Relaxed structures from a DFT study of an adlayer of CH3O on Pt(111)

They can include metastable forms and reference structures, such as a clean host or a free molecule. Learned potentials proposed many of the starting structures, and made any amorphous part.

A slab (C6H18O6Pt76), relaxed in rev-vdW-DF2 with the first 38 atoms held:
106
Lattice="12.1874 0 0 -6.0937 10.5546 0 0 0 25" pbc="T T F"
Pt 0 0 6
Pt 4.811 0.555 6
Pt 9.622 1.111 6
Pt 2.245 1.667 6
Pt 7.056 2.222 6
Pt -0.321 2.777 6
Pt 4.49 3.333 6
Pt 9.301 3.889 6
Pt 1.924 4.444 6
Pt 6.735 5 6
Pt -0.641 5.555 6
Pt 4.169 6.111 6
Pt -3.207 6.666 6
Pt 1.604 7.222 6
Pt 6.414 7.777 6
Pt -0.962 8.333 6
Pt 3.849 8.888 6
Pt -3.528 9.444 6
Pt 1.283 9.999 6
Pt 3.207 0.37 8.283
Pt 8.018 0.926 8.283
Pt 0.641 1.481 8.283
Pt 5.452 2.037 8.283
Pt 10.263 2.592 8.283
Pt 2.886 3.148 8.283
Pt 7.697 3.703 8.283
Pt 0.321 4.259 8.283
Pt 5.132 4.814 8.283
Pt -2.245 5.37 8.283
Pt 2.566 5.925 8.283
Pt 7.377 6.481 8.283
Pt 0 7.036 8.283
Pt 4.811 7.592 8.283
Pt -2.566 8.147 8.283
Pt 2.245 8.703 8.283
Pt -5.132 9.258 8.283
Pt -0.321 9.814 8.283
Pt 4.49 10.369 8.283
Pt 1.608 0.198 10.54
Pt 3.827 1.861 10.549
Pt 6.097 3.518 10.515
Pt -1.264 4.076 10.519
Pt 8.362 5.194 10.499
Pt 5.757 6.303 10.544
Pt -4.17 7.964 10.505
Pt 0.64 8.516 10.549
Pt -1.916 9.598 10.532
Pt 2.882 10.175 10.519
Pt 6.419 0.743 10.567
Pt 11.22 1.316 10.561
Pt 8.62 2.406 10.584
Pt 1.282 2.955 10.558
Pt 0.996 5.737 10.558
Pt -1.573 6.852 10.592
Pt 3.221 7.385 10.553
Pt 5.434 9.079 10.556
Pt 3.559 4.601 10.672
Pt 4.739 0.536 12.75
Pt 9.604 1.098 12.816
Pt -0.392 2.665 12.825
Pt 9.332 3.937 12.81
Pt 2.052 4.413 12.819
Pt 6.806 5.068 12.759
Pt -0.73 5.642 12.809
Pt -3.248 6.697 12.828
Pt 1.571 7.132 12.764
Pt 6.48 7.804 12.832
Pt 3.977 8.915 12.804
Pt -3.546 9.435 12.813
Pt 1.207 10.134 12.785
Pt -6.059 10.53 12.838
Pt 2.245 1.647 12.908
Pt 7.138 2.324 12.905
Pt 4.576 3.344 12.902
Pt -1.011 8.377 12.932
Pt 4.25 6.132 12.953
O 2.242 8.743 14.116
O 0.364 4.284 14.157
O 5.822 2.857 14.554
O 2.242 1.772 14.915
O 4.132 6.191 14.947
O -0.845 8.519 14.931
H 5.159 0.91 15.068
H 0.832 0.311 15.436
H -3.553 10.318 15.435
C 5.413 1.894 15.524
H 5.966 5.313 15.462
H 5.942 7.112 15.463
C 1.877 0.63 15.644
C 0.468 4.346 15.589
H -1.612 6.667 15.561
H -2.783 8.021 15.571
C 2.257 8.754 15.555
C 5.336 6.202 15.671
C -1.719 7.756 15.73
H 1.126 3.527 15.914
H 0.898 5.322 15.866
H 2.851 7.89 15.888
H 1.213 8.685 15.895
H 2.718 9.698 15.886
H 4.522 2.279 16.044
H -0.541 4.234 16.015
H 6.252 1.752 16.225
H 1.962 0.886 16.718
H 5.066 6.194 16.745
H -1.459 7.977 16.784

A slab (C6H18O6Pt76), relaxed in rev-vdW-DF2 with the first 38 atoms held:
106
Lattice="12.1874 0 0 -6.0937 10.5546 0 0 0 25" pbc="T T F"
Pt 0 0 6
Pt 4.811 0.555 6
Pt 9.622 1.111 6
Pt 2.245 1.667 6
Pt 7.056 2.222 6
Pt -0.321 2.777 6
Pt 4.49 3.333 6
Pt 9.301 3.889 6
Pt 1.924 4.444 6
Pt 6.735 5 6
Pt -0.641 5.555 6
Pt 4.169 6.111 6
Pt -3.207 6.666 6
Pt 1.604 7.222 6
Pt 6.414 7.777 6
Pt -0.962 8.333 6
Pt 3.849 8.888 6
Pt -3.528 9.444 6
Pt 1.283 9.999 6
Pt 3.207 0.37 8.283
Pt 8.018 0.926 8.283
Pt 0.641 1.481 8.283
Pt 5.452 2.037 8.283
Pt 10.263 2.592 8.283
Pt 2.886 3.148 8.283
Pt 7.697 3.703 8.283
Pt 0.321 4.259 8.283
Pt 5.132 4.814 8.283
Pt -2.245 5.37 8.283
Pt 2.566 5.925 8.283
Pt 7.377 6.481 8.283
Pt 0 7.036 8.283
Pt 4.811 7.592 8.283
Pt -2.566 8.147 8.283
Pt 2.245 8.703 8.283
Pt -5.132 9.258 8.283
Pt -0.321 9.814 8.283
Pt 4.49 10.369 8.283
Pt 1.62 0.182 10.549
Pt 3.834 1.838 10.54
Pt 6.108 3.5 10.539
Pt -1.267 4.063 10.514
Pt 8.354 5.185 10.509
Pt 3.219 7.382 10.543
Pt -4.162 7.955 10.511
Pt 0.637 8.514 10.536
Pt 2.891 10.158 10.519
Pt 6.43 0.749 10.601
Pt 11.231 1.29 10.554
Pt 8.646 2.392 10.559
Pt 1.283 2.937 10.556
Pt 3.528 4.622 10.582
Pt 0.971 5.74 10.55
Pt 5.761 6.279 10.555
Pt -1.587 6.852 10.609
Pt 5.442 9.052 10.559
Pt -1.904 9.607 10.558
Pt 1.575 7.107 12.75
Pt 4.765 0.554 12.823
Pt 9.602 1.055 12.8
Pt -0.397 2.626 12.816
Pt 4.562 3.274 12.802
Pt 9.309 3.881 12.787
Pt 2.053 4.396 12.78
Pt 6.798 4.986 12.805
Pt -0.741 5.609 12.799
Pt -3.254 6.656 12.846
Pt 6.488 7.752 12.838
Pt 3.988 8.858 12.803
Pt -3.535 9.409 12.828
Pt 1.218 10.069 12.784
Pt -6.05 10.487 12.828
Pt 2.24 1.622 12.925
Pt 4.277 6.039 12.915
Pt -1.003 8.355 12.942
Pt 7.076 2.231 12.97
O 0.331 4.28 14.135
O 2.295 8.639 14.135
O 2.282 1.8 14.925
O 4.158 6.061 14.908
O -0.742 8.329 14.925
O 7.036 2.489 14.952
H 4.454 4.021 15.315
H 5.919 5.049 15.437
H 0.436 0.975 15.494
H 8.647 1.265 15.497
H -1.643 10.144 15.47
H -4.272 10.394 15.519
H 7.019 0.512 15.641
C 0.393 4.418 15.565
C 4.821 5.034 15.602
C 2.356 8.524 15.569
H -2.68 8.683 15.634
C 1.527 0.892 15.69
C 7.579 1.462 15.739
C -1.642 9.06 15.72
H 0.718 5.442 15.803
H 2.97 7.643 15.809
H 1.12 3.683 15.941
H 1.325 8.413 15.934
H -0.61 4.232 15.978
H 2.821 9.437 15.969
H 4.619 5.189 16.679
H 1.714 1.14 16.753
H 7.517 1.805 16.79
H -1.312 8.944 16.77

A slab (C6H18O6Pt76), relaxed in rev-vdW-DF2 with the first 38 atoms held:
106
Lattice="12.1874 0 0 -6.0937 10.5546 0 0 0 25" pbc="T T F"
Pt 0 0 6
Pt 4.811 0.555 6
Pt 9.622 1.111 6
Pt 2.245 1.667 6
Pt 7.056 2.222 6
Pt -0.321 2.777 6
Pt 4.49 3.333 6
Pt 9.301 3.889 6
Pt 1.924 4.444 6
Pt 6.735 5 6
Pt -0.641 5.555 6
Pt 4.169 6.111 6
Pt -3.207 6.666 6
Pt 1.604 7.222 6
Pt 6.414 7.777 6
Pt -0.962 8.333 6
Pt 3.849 8.888 6
Pt -3.528 9.444 6
Pt 1.283 9.999 6
Pt 3.207 0.37 8.283
Pt 8.018 0.926 8.283
Pt 0.641 1.481 8.283
Pt 5.452 2.037 8.283
Pt 10.263 2.592 8.283
Pt 2.886 3.148 8.283
Pt 7.697 3.703 8.283
Pt 0.321 4.259 8.283
Pt 5.132 4.814 8.283
Pt -2.245 5.37 8.283
Pt 2.566 5.925 8.283
Pt 7.377 6.481 8.283
Pt 0 7.036 8.283
Pt 4.811 7.592 8.283
Pt -2.566 8.147 8.283
Pt 2.245 8.703 8.283
Pt -5.132 9.258 8.283
Pt -0.321 9.814 8.283
Pt 4.49 10.369 8.283
Pt 3.853 1.837 10.51
Pt 8.659 2.413 10.539
Pt 1.284 2.957 10.513
Pt 6.091 3.512 10.521
Pt -1.29 4.062 10.541
Pt 0.971 5.736 10.549
Pt 3.221 7.391 10.536
Pt -4.165 7.953 10.513
Pt 0.64 8.506 10.541
Pt 2.883 10.169 10.504
Pt 1.586 0.164 10.57
Pt 6.423 0.718 10.565
Pt 11.244 1.287 10.575
Pt 3.53 4.628 10.608
Pt 8.353 5.166 10.553
Pt 5.762 6.289 10.551
Pt -1.589 6.848 10.592
Pt 5.452 9.085 10.603
Pt -1.908 9.605 10.573
Pt 9.571 1.081 12.765
Pt 2.28 1.637 12.796
Pt 7.028 2.252 12.83
Pt -0.359 2.643 12.765
Pt 4.546 3.27 12.849
Pt 2.056 4.385 12.8
Pt 6.749 4.98 12.824
Pt -0.738 5.616 12.788
Pt -3.263 6.678 12.824
Pt 1.572 7.105 12.753
Pt 6.476 7.734 12.829
Pt 3.965 8.888 12.768
Pt -3.513 9.43 12.845
Pt 1.207 10.101 12.805
Pt 4.771 0.582 12.851
Pt 9.28 3.879 12.903
Pt 4.243 6.063 12.925
Pt -1.006 8.37 12.934
Pt -6.025 10.493 12.993
O 0.346 4.23 14.129
O 2.281 8.73 14.118
O 9.411 3.908 14.907
O 4.153 6.239 14.917
O -0.717 8.255 14.91
O 12.026 0.105 14.964
H 9.52 1.854 15.316
H 7.876 2.579 15.43
H -2.251 6.91 15.418
H 4.567 4.277 15.53
H 5.986 5.372 15.45
H 6.199 8.65 15.512
C 8.958 2.776 15.598
C 0.381 4.244 15.566
C 2.352 8.795 15.555
C 4.899 5.325 15.682
C -1.805 7.881 15.72
H -2.605 8.645 15.716
H -4.549 9.706 15.707
H 2.827 9.749 15.834
C 6.533 9.677 15.772
H 0.927 3.352 15.91
H -0.658 4.228 15.925
H 0.896 5.162 15.891
H 2.961 7.945 15.895
H 1.323 8.737 15.939
H 9.12 2.967 16.677
H 4.753 5.599 16.744
H -1.415 7.78 16.752
H 6.231 9.895 16.813

A slab (C8H24O8Pt76), relaxed in rev-vdW-DF2 with the first 38 atoms held:
116
Lattice="12.1874 0 0 -6.0937 10.5546 0 0 0 25" pbc="T T F"
Pt 0 0 6
Pt 4.811 0.555 6
Pt 9.622 1.111 6
Pt 2.245 1.667 6
Pt 7.056 2.222 6
Pt -0.321 2.777 6
Pt 4.49 3.333 6
Pt 9.301 3.889 6
Pt 1.924 4.444 6
Pt 6.735 5 6
Pt -0.641 5.555 6
Pt 4.169 6.111 6
Pt -3.207 6.666 6
Pt 1.604 7.222 6
Pt 6.414 7.777 6
Pt -0.962 8.333 6
Pt 3.849 8.888 6
Pt -3.528 9.444 6
Pt 1.283 9.999 6
Pt 3.207 0.37 8.283
Pt 8.018 0.926 8.283
Pt 0.641 1.481 8.283
Pt 5.452 2.037 8.283
Pt 10.263 2.592 8.283
Pt 2.886 3.148 8.283
Pt 7.697 3.703 8.283
Pt 0.321 4.259 8.283
Pt 5.132 4.814 8.283
Pt -2.245 5.37 8.283
Pt 2.566 5.925 8.283
Pt 7.377 6.481 8.283
Pt 0 7.036 8.283
Pt 4.811 7.592 8.283
Pt -2.566 8.147 8.283
Pt 2.245 8.703 8.283
Pt -5.132 9.258 8.283
Pt -0.321 9.814 8.283
Pt 4.49 10.369 8.283
Pt 1.61 0.186 10.542
Pt 11.224 1.287 10.546
Pt 3.834 1.836 10.53
Pt 1.275 2.936 10.538
Pt 6.101 3.504 10.524
Pt -1.287 4.057 10.538
Pt 8.354 5.171 10.527
Pt 0.97 5.745 10.533
Pt 3.217 7.382 10.533
Pt -4.186 7.953 10.52
Pt 0.634 8.519 10.531
Pt -1.908 9.609 10.541
Pt 2.895 10.164 10.508
Pt 6.44 0.748 10.593
Pt 8.645 2.419 10.61
Pt 3.53 4.623 10.564
Pt 5.765 6.307 10.613
Pt -1.587 6.854 10.583
Pt 5.447 9.035 10.603
Pt 2.033 4.393 12.746
Pt 1.571 7.12 12.739
Pt 4.762 0.556 12.812
Pt 9.604 1.04 12.8
Pt -0.381 2.622 12.808
Pt 4.544 3.272 12.787
Pt 6.77 4.969 12.788
Pt -0.724 5.618 12.771
Pt -3.248 6.673 12.787
Pt 3.949 8.858 12.795
Pt -3.535 9.431 12.793
Pt 1.216 10.063 12.784
Pt 6.115 10.502 12.824
Pt 2.238 1.623 12.912
Pt 9.313 3.869 12.894
Pt 4.244 6.022 12.917
Pt -1.013 8.359 12.926
Pt 7.049 2.209 12.961
Pt 6.46 7.749 13.003
O 0.349 4.285 14.119
O 2.252 8.638 14.158
O 2.343 1.819 14.91
O 6.853 2.442 14.933
O 9.529 3.944 14.883
O 3.927 5.965 14.895
O -0.844 8.297 14.919
O 6.896 7.823 14.962
H 4.192 3.9 15.2
H -3.031 5.985 15.202
H 8.584 1.438 15.545
C 0.444 4.421 15.548
H 7.755 4.885 15.46
H -2.808 8.715 15.527
H -1.697 10.133 15.47
H -4.35 10.451 15.502
H 0.462 1.152 15.56
C 4.488 4.893 15.615
H 5.592 4.933 15.637
C 8.855 4.969 15.559
C 2.226 8.516 15.589
H 5.609 9.337 15.64
H 7.047 0.494 15.659
C 1.549 0.966 15.7
C -1.761 9.044 15.684
C 7.495 1.501 15.753
H 0.724 5.461 15.78
H 4.999 7.651 15.811
C 5.9 8.287 15.844
H 1.218 3.723 15.9
H 2.741 7.582 15.858
H 1.171 8.489 15.899
H -0.541 4.178 15.972
H 2.746 9.384 16.023
H 9.123 4.888 16.632
H 4.1 4.957 16.651
H -1.498 8.881 16.747
H 1.807 1.179 16.756
H 7.363 1.851 16.796
H 6.337 8.233 16.86

A slab (C8H24O8Pt76), relaxed in rev-vdW-DF2 with the first 38 atoms held:
116
Lattice="12.1874 0 0 -6.0937 10.5546 0 0 0 25" pbc="T T F"
Pt 0 0 6
Pt 4.811 0.555 6
Pt 9.622 1.111 6
Pt 2.245 1.667 6
Pt 7.056 2.222 6
Pt -0.321 2.777 6
Pt 4.49 3.333 6
Pt 9.301 3.889 6
Pt 1.924 4.444 6
Pt 6.735 5 6
Pt -0.641 5.555 6
Pt 4.169 6.111 6
Pt -3.207 6.666 6
Pt 1.604 7.222 6
Pt 6.414 7.777 6
Pt -0.962 8.333 6
Pt 3.849 8.888 6
Pt -3.528 9.444 6
Pt 1.283 9.999 6
Pt 3.207 0.37 8.283
Pt 8.018 0.926 8.283
Pt 0.641 1.481 8.283
Pt 5.452 2.037 8.283
Pt 10.263 2.592 8.283
Pt 2.886 3.148 8.283
Pt 7.697 3.703 8.283
Pt 0.321 4.259 8.283
Pt 5.132 4.814 8.283
Pt -2.245 5.37 8.283
Pt 2.566 5.925 8.283
Pt 7.377 6.481 8.283
Pt 0 7.036 8.283
Pt 4.811 7.592 8.283
Pt -2.566 8.147 8.283
Pt 2.245 8.703 8.283
Pt -5.132 9.258 8.283
Pt -0.321 9.814 8.283
Pt 4.49 10.369 8.283
Pt 1.582 0.184 10.545
Pt 3.818 1.832 10.538
Pt 8.65 2.396 10.521
Pt 6.082 3.526 10.5
Pt -1.274 4.042 10.504
Pt 3.544 4.658 10.53
Pt 8.322 5.205 10.52
Pt 0.948 5.73 10.499
Pt 3.218 7.395 10.547
Pt -4.164 7.944 10.542
Pt 0.65 8.541 10.52
Pt 5.441 9.085 10.512
Pt -1.913 9.618 10.497
Pt 6.428 0.763 10.624
Pt 1.278 2.92 10.553
Pt -1.597 6.796 10.606
Pt 2.867 10.224 10.608
Pt 11.226 1.287 10.726
Pt 5.776 6.317 10.669
Pt 9.29 3.902 12.675
Pt 1.931 4.439 12.72
Pt -3.48 9.459 12.73
Pt 4.748 0.526 12.827
Pt 6.912 2.191 12.835
Pt 4.41 3.302 12.764
Pt 6.626 5.031 12.821
Pt 1.527 7.199 12.764
Pt 6.314 7.759 12.84
Pt -0.983 8.334 12.794
Pt 3.755 8.877 12.778
Pt 2.169 1.661 12.919
Pt -0.412 2.754 12.917
Pt -0.708 5.571 12.863
Pt -3.264 6.71 12.905
Pt 5.978 10.543 12.912
Pt 9.501 1.111 12.981
Pt 4.055 6.109 12.996
Pt 1.212 9.953 12.969
O 7.283 3.748 14.34
O 6.623 9.096 14.421
O -0.254 4.212 14.481
O 2.129 1.475 14.912
O 9.257 1.562 14.911
O -3.354 6.593 14.903
O 1.171 9.6 14.945
O 4.113 6.058 14.99
H -2.167 3.977 15.349
H 3.733 2.734 15.398
H -1.62 7.661 15.418
H -3.143 8.609 15.449
H -0.652 10.528 15.42
H 2.104 3.472 15.54
H 2.087 5.81 15.495
H 2.667 7.509 15.492
C -1.115 4.156 15.624
C -2.709 7.606 15.636
H 4.946 8.623 15.594
H 11.018 0.797 15.739
H 6.923 0.957 15.707
C 2.672 2.529 15.662
H 5.663 3.922 15.661
C 6.764 3.902 15.661
C 2.962 6.46 15.7
C 6.034 8.763 15.678
C 0.416 10.487 15.731
H 3.478 10.268 15.816
C 9.919 0.762 15.858
H 6.491 7.821 16.022
H 7.15 4.858 16.055
H -1.031 5.118 16.156
H 7.141 3.064 16.27
H -0.758 3.336 16.269
H 6.267 9.577 16.384
H 2.63 2.222 16.726
H -2.842 7.361 16.708
H 3.214 6.373 16.776
H 0.462 10.106 16.77
H 9.66 1.17 16.855

A slab (C8H24O8Pt76), relaxed in rev-vdW-DF2 with the first 38 atoms held:
116
Lattice="12.1874 0 0 -6.0937 10.5546 0 0 0 25" pbc="T T F"
Pt 0 0 6
Pt 4.811 0.555 6
Pt 9.622 1.111 6
Pt 2.245 1.667 6
Pt 7.056 2.222 6
Pt -0.321 2.777 6
Pt 4.49 3.333 6
Pt 9.301 3.889 6
Pt 1.924 4.444 6
Pt 6.735 5 6
Pt -0.641 5.555 6
Pt 4.169 6.111 6
Pt -3.207 6.666 6
Pt 1.604 7.222 6
Pt 6.414 7.777 6
Pt -0.962 8.333 6
Pt 3.849 8.888 6
Pt -3.528 9.444 6
Pt 1.283 9.999 6
Pt 3.207 0.37 8.283
Pt 8.018 0.926 8.283
Pt 0.641 1.481 8.283
Pt 5.452 2.037 8.283
Pt 10.263 2.592 8.283
Pt 2.886 3.148 8.283
Pt 7.697 3.703 8.283
Pt 0.321 4.259 8.283
Pt 5.132 4.814 8.283
Pt -2.245 5.37 8.283
Pt 2.566 5.925 8.283
Pt 7.377 6.481 8.283
Pt 0 7.036 8.283
Pt 4.811 7.592 8.283
Pt -2.566 8.147 8.283
Pt 2.245 8.703 8.283
Pt -5.132 9.258 8.283
Pt -0.321 9.814 8.283
Pt 4.49 10.369 8.283
Pt 1.582 0.184 10.545
Pt 3.818 1.832 10.538
Pt 8.65 2.397 10.522
Pt 6.082 3.526 10.5
Pt -1.274 4.042 10.505
Pt 3.544 4.659 10.53
Pt 8.322 5.205 10.52
Pt 0.948 5.73 10.499
Pt 3.218 7.396 10.546
Pt -4.164 7.944 10.542
Pt 0.65 8.541 10.52
Pt 5.441 9.086 10.512
Pt -1.913 9.618 10.497
Pt 6.428 0.763 10.623
Pt 1.278 2.92 10.553
Pt -1.598 6.797 10.606
Pt 2.867 10.225 10.608
Pt 11.226 1.288 10.726
Pt 5.776 6.318 10.669
Pt 9.291 3.903 12.675
Pt 1.931 4.44 12.72
Pt -3.48 9.459 12.73
Pt 4.748 0.526 12.827
Pt 6.912 2.191 12.834
Pt 4.41 3.303 12.764
Pt 6.626 5.032 12.821
Pt 1.528 7.2 12.764
Pt 6.315 7.76 12.84
Pt -0.983 8.335 12.794
Pt 3.755 8.878 12.778
Pt 2.169 1.661 12.919
Pt -0.412 2.754 12.917
Pt -0.707 5.572 12.863
Pt -3.264 6.71 12.905
Pt 5.978 10.544 12.913
Pt 9.501 1.112 12.982
Pt 4.056 6.11 12.996
Pt 1.212 9.954 12.969
O 7.287 3.749 14.338
O 6.621 9.097 14.421
O -0.251 4.213 14.481
O 2.13 1.473 14.912
O 9.257 1.564 14.911
O -3.354 6.593 14.903
O 1.17 9.602 14.946
O 4.111 6.061 14.99
H 3.733 2.734 15.398
H -2.164 3.983 15.351
H -1.621 7.664 15.418
H -0.653 10.532 15.418
H 2.102 3.469 15.544
H 2.087 5.801 15.496
H 2.655 7.503 15.488
H -3.148 8.609 15.45
C -1.111 4.158 15.624
C -2.711 7.606 15.637
H 4.941 8.622 15.591
H 11.017 0.797 15.741
H 6.921 0.961 15.706
C 2.673 2.527 15.664
H 5.672 3.916 15.666
C 6.774 3.903 15.662
C 2.957 6.457 15.699
C 6.029 8.763 15.678
C 0.415 10.491 15.73
H 3.476 10.268 15.816
C 9.917 0.763 15.858
H 6.487 7.822 16.022
H 7.154 4.861 16.052
H -1.022 5.118 16.158
H 7.158 3.068 16.27
H -0.756 3.335 16.267
H 6.259 9.577 16.384
H 2.633 2.218 16.726
H -2.842 7.361 16.709
H 3.21 6.376 16.775
H 0.46 10.111 16.77
H 9.657 1.171 16.856

A slab (C8H24O8Pt76), relaxed in rev-vdW-DF2 with the first 38 atoms held:
116
Lattice="12.1874 0 0 -6.0937 10.5546 0 0 0 25" pbc="T T F"
Pt 0 0 6
Pt 4.811 0.555 6
Pt 9.622 1.111 6
Pt 2.245 1.667 6
Pt 7.056 2.222 6
Pt -0.321 2.777 6
Pt 4.49 3.333 6
Pt 9.301 3.889 6
Pt 1.924 4.444 6
Pt 6.735 5 6
Pt -0.641 5.555 6
Pt 4.169 6.111 6
Pt -3.207 6.666 6
Pt 1.604 7.222 6
Pt 6.414 7.777 6
Pt -0.962 8.333 6
Pt 3.849 8.888 6
Pt -3.528 9.444 6
Pt 1.283 9.999 6
Pt 3.207 0.37 8.283
Pt 8.018 0.926 8.283
Pt 0.641 1.481 8.283
Pt 5.452 2.037 8.283
Pt 10.263 2.592 8.283
Pt 2.886 3.148 8.283
Pt 7.697 3.703 8.283
Pt 0.321 4.259 8.283
Pt 5.132 4.814 8.283
Pt -2.245 5.37 8.283
Pt 2.566 5.925 8.283
Pt 7.377 6.481 8.283
Pt 0 7.036 8.283
Pt 4.811 7.592 8.283
Pt -2.566 8.147 8.283
Pt 2.245 8.703 8.283
Pt -5.132 9.258 8.283
Pt -0.321 9.814 8.283
Pt 4.49 10.369 8.283
Pt 1.621 0.16 10.508
Pt 11.258 1.302 10.542
Pt 3.882 1.824 10.541
Pt 8.684 2.393 10.51
Pt 1.268 2.937 10.54
Pt 6.118 3.499 10.512
Pt 3.558 4.619 10.534
Pt 8.363 5.177 10.53
Pt 0.955 5.718 10.508
Pt -1.607 6.837 10.546
Pt 5.469 9.045 10.525
Pt -1.899 9.645 10.53
Pt 2.895 10.152 10.521
Pt 5.75 6.312 10.583
Pt 3.176 7.361 10.613
Pt -4.167 7.917 10.591
Pt 0.668 8.529 10.555
Pt 6.442 0.747 10.655
Pt -1.282 4.079 10.674
Pt 6.742 5.008 12.72
Pt -0.953 8.352 12.739
Pt 9.714 1.003 12.751
Pt 2.3 1.604 12.795
Pt 7.125 2.128 12.834
Pt 4.544 3.258 12.796
Pt 9.388 3.791 12.845
Pt 1.999 4.318 12.756
Pt 3.91 8.833 12.796
Pt -3.488 9.435 12.794
Pt -6.032 10.495 12.795
Pt -0.562 5.431 12.867
Pt 4.204 6.006 12.948
Pt -3.127 6.637 12.889
Pt 1.674 7.111 12.853
Pt 6.458 7.766 12.928
Pt 1.365 9.901 12.929
Pt 4.844 0.517 12.977
Pt -0.242 2.655 12.991
O 8.033 3.268 14.404
O 0.347 6.455 14.473
O 4.048 5.951 14.937
O -3.076 6.394 14.859
O 6.464 7.766 14.922
O 1.719 10.202 14.868
O 4.961 0.367 14.965
O -0.45 2.752 14.975
H 4.776 4.023 15.309
H 1.674 5.023 15.26
H 4.529 8.474 15.291
H 9.212 1.82 15.38
H -1.673 7.854 15.381
H 5.84 9.704 15.401
H 2.952 0.263 15.545
H 5.984 5.358 15.467
H -3.405 8.345 15.517
H 0.676 1.102 15.605
H 3.699 1.894 15.641
C 8.514 2.645 15.599
C 4.92 5.087 15.617
C 0.831 5.671 15.565
C -2.695 7.502 15.633
C 5.593 8.636 15.584
H 1.526 2.678 15.668
H 2.074 8.303 15.665
H 0.365 8.877 15.744
C 3.893 0.81 15.757
C 0.542 2.184 15.791
C 1.423 9.189 15.795
H 0.002 5.051 15.941
H 7.643 2.25 16.146
H 9.029 3.424 16.185
H 1.186 6.364 16.346
H 4.683 5.174 16.696
H -2.706 7.173 16.69
H 5.686 8.426 16.668
H 4.181 0.615 16.809
H 0.208 2.322 16.838
H 1.612 9.621 16.797

A slab (C10H30O10Pt76), relaxed in rev-vdW-DF2 with the first 38 atoms held:
126
Lattice="12.1874 0 0 -6.0937 10.5546 0 0 0 25" pbc="T T F"
Pt 0 0 6
Pt 4.811 0.555 6
Pt 9.622 1.111 6
Pt 2.245 1.667 6
Pt 7.056 2.222 6
Pt -0.321 2.777 6
Pt 4.49 3.333 6
Pt 9.301 3.889 6
Pt 1.924 4.444 6
Pt 6.735 5 6
Pt -0.641 5.555 6
Pt 4.169 6.111 6
Pt -3.207 6.666 6
Pt 1.604 7.222 6
Pt 6.414 7.777 6
Pt -0.962 8.333 6
Pt 3.849 8.888 6
Pt -3.528 9.444 6
Pt 1.283 9.999 6
Pt 3.207 0.37 8.283
Pt 8.018 0.926 8.283
Pt 0.641 1.481 8.283
Pt 5.452 2.037 8.283
Pt 10.263 2.592 8.283
Pt 2.886 3.148 8.283
Pt 7.697 3.703 8.283
Pt 0.321 4.259 8.283
Pt 5.132 4.814 8.283
Pt -2.245 5.37 8.283
Pt 2.566 5.925 8.283
Pt 7.377 6.481 8.283
Pt 0 7.036 8.283
Pt 4.811 7.592 8.283
Pt -2.566 8.147 8.283
Pt 2.245 8.703 8.283
Pt -5.132 9.258 8.283
Pt -0.321 9.814 8.283
Pt 4.49 10.369 8.283
Pt 1.61 0.18 10.534
Pt 1.287 2.937 10.503
Pt 6.089 3.525 10.515
Pt -1.288 4.073 10.519
Pt 0.978 5.748 10.519
Pt 3.226 7.384 10.514
Pt -4.185 7.956 10.505
Pt 0.635 8.513 10.52
Pt 2.905 10.185 10.524
Pt 6.411 0.721 10.562
Pt 11.222 1.278 10.557
Pt 3.836 1.808 10.58
Pt 8.689 2.405 10.572
Pt 3.53 4.617 10.563
Pt 8.317 5.154 10.575
Pt -1.592 6.858 10.56
Pt 5.445 9.018 10.599
Pt -1.892 9.628 10.622
Pt 5.773 6.282 10.679
Pt -0.34 2.643 12.746
Pt 2.023 4.391 12.734
Pt -0.697 5.616 12.747
Pt 1.574 7.131 12.719
Pt 7.058 2.243 12.752
Pt 4.531 3.286 12.787
Pt -3.241 6.683 12.758
Pt 3.941 8.86 12.785
Pt -3.535 9.421 12.8
Pt 1.228 10.057 12.75
Pt -6.05 10.498 12.804
Pt 9.593 1.082 12.878
Pt 2.256 1.611 12.906
Pt 9.354 3.913 12.889
Pt 6.761 4.95 12.947
Pt 4.223 6.042 12.934
Pt -1.026 8.331 12.934
Pt 4.816 0.561 12.982
Pt 6.447 7.757 12.999
O 0.393 4.333 14.145
O 2.249 8.668 14.145
O 9.435 0.948 14.866
O 1.906 1.93 14.855
O 9.619 3.885 14.874
O 6.721 4.89 14.938
O 3.627 6.161 14.851
O 7.008 7.899 14.918
O -0.84 8.074 14.917
O 4.865 0.916 14.955
H 11.383 0.349 15.316
H 7.6 3.029 15.309
H -1.778 5.768 15.333
H 6.924 0.943 15.401
H 5.79 3.075 15.411
H 3.662 4.128 15.386
H -2.868 7.794 15.428
H -4.562 10.497 15.421
H -1.141 2.104 15.517
H 8.614 5.618 15.472
C 10.613 1.093 15.615
C 6.722 3.642 15.591
C 0.585 4.504 15.555
C -2.61 5.089 15.6
C 2.25 8.648 15.583
C 5.971 0.477 15.713
H 5.137 7.379 15.693
C -1.967 8.358 15.726
H -2.216 9.432 15.71
H -0.012 9.938 15.667
C 1.96 0.89 15.8
C 3.876 5.139 15.788
H 0.807 5.564 15.757
H 1.414 3.855 15.861
H 3.028 7.947 15.909
C 6.033 7.976 15.93
H 1.259 8.302 15.912
H 2.457 9.67 15.929
H 2.998 0.704 16.123
H -0.335 4.198 16.071
H 4.916 5.17 16.14
H 5.723 9.022 16.119
H 3.201 5.322 16.647
H 10.348 0.922 16.678
H 1.361 1.219 16.672
H 6.802 3.851 16.678
H -2.512 4.816 16.671
H 5.764 0.769 16.762
H -1.694 8.07 16.761
H 6.493 7.568 16.851
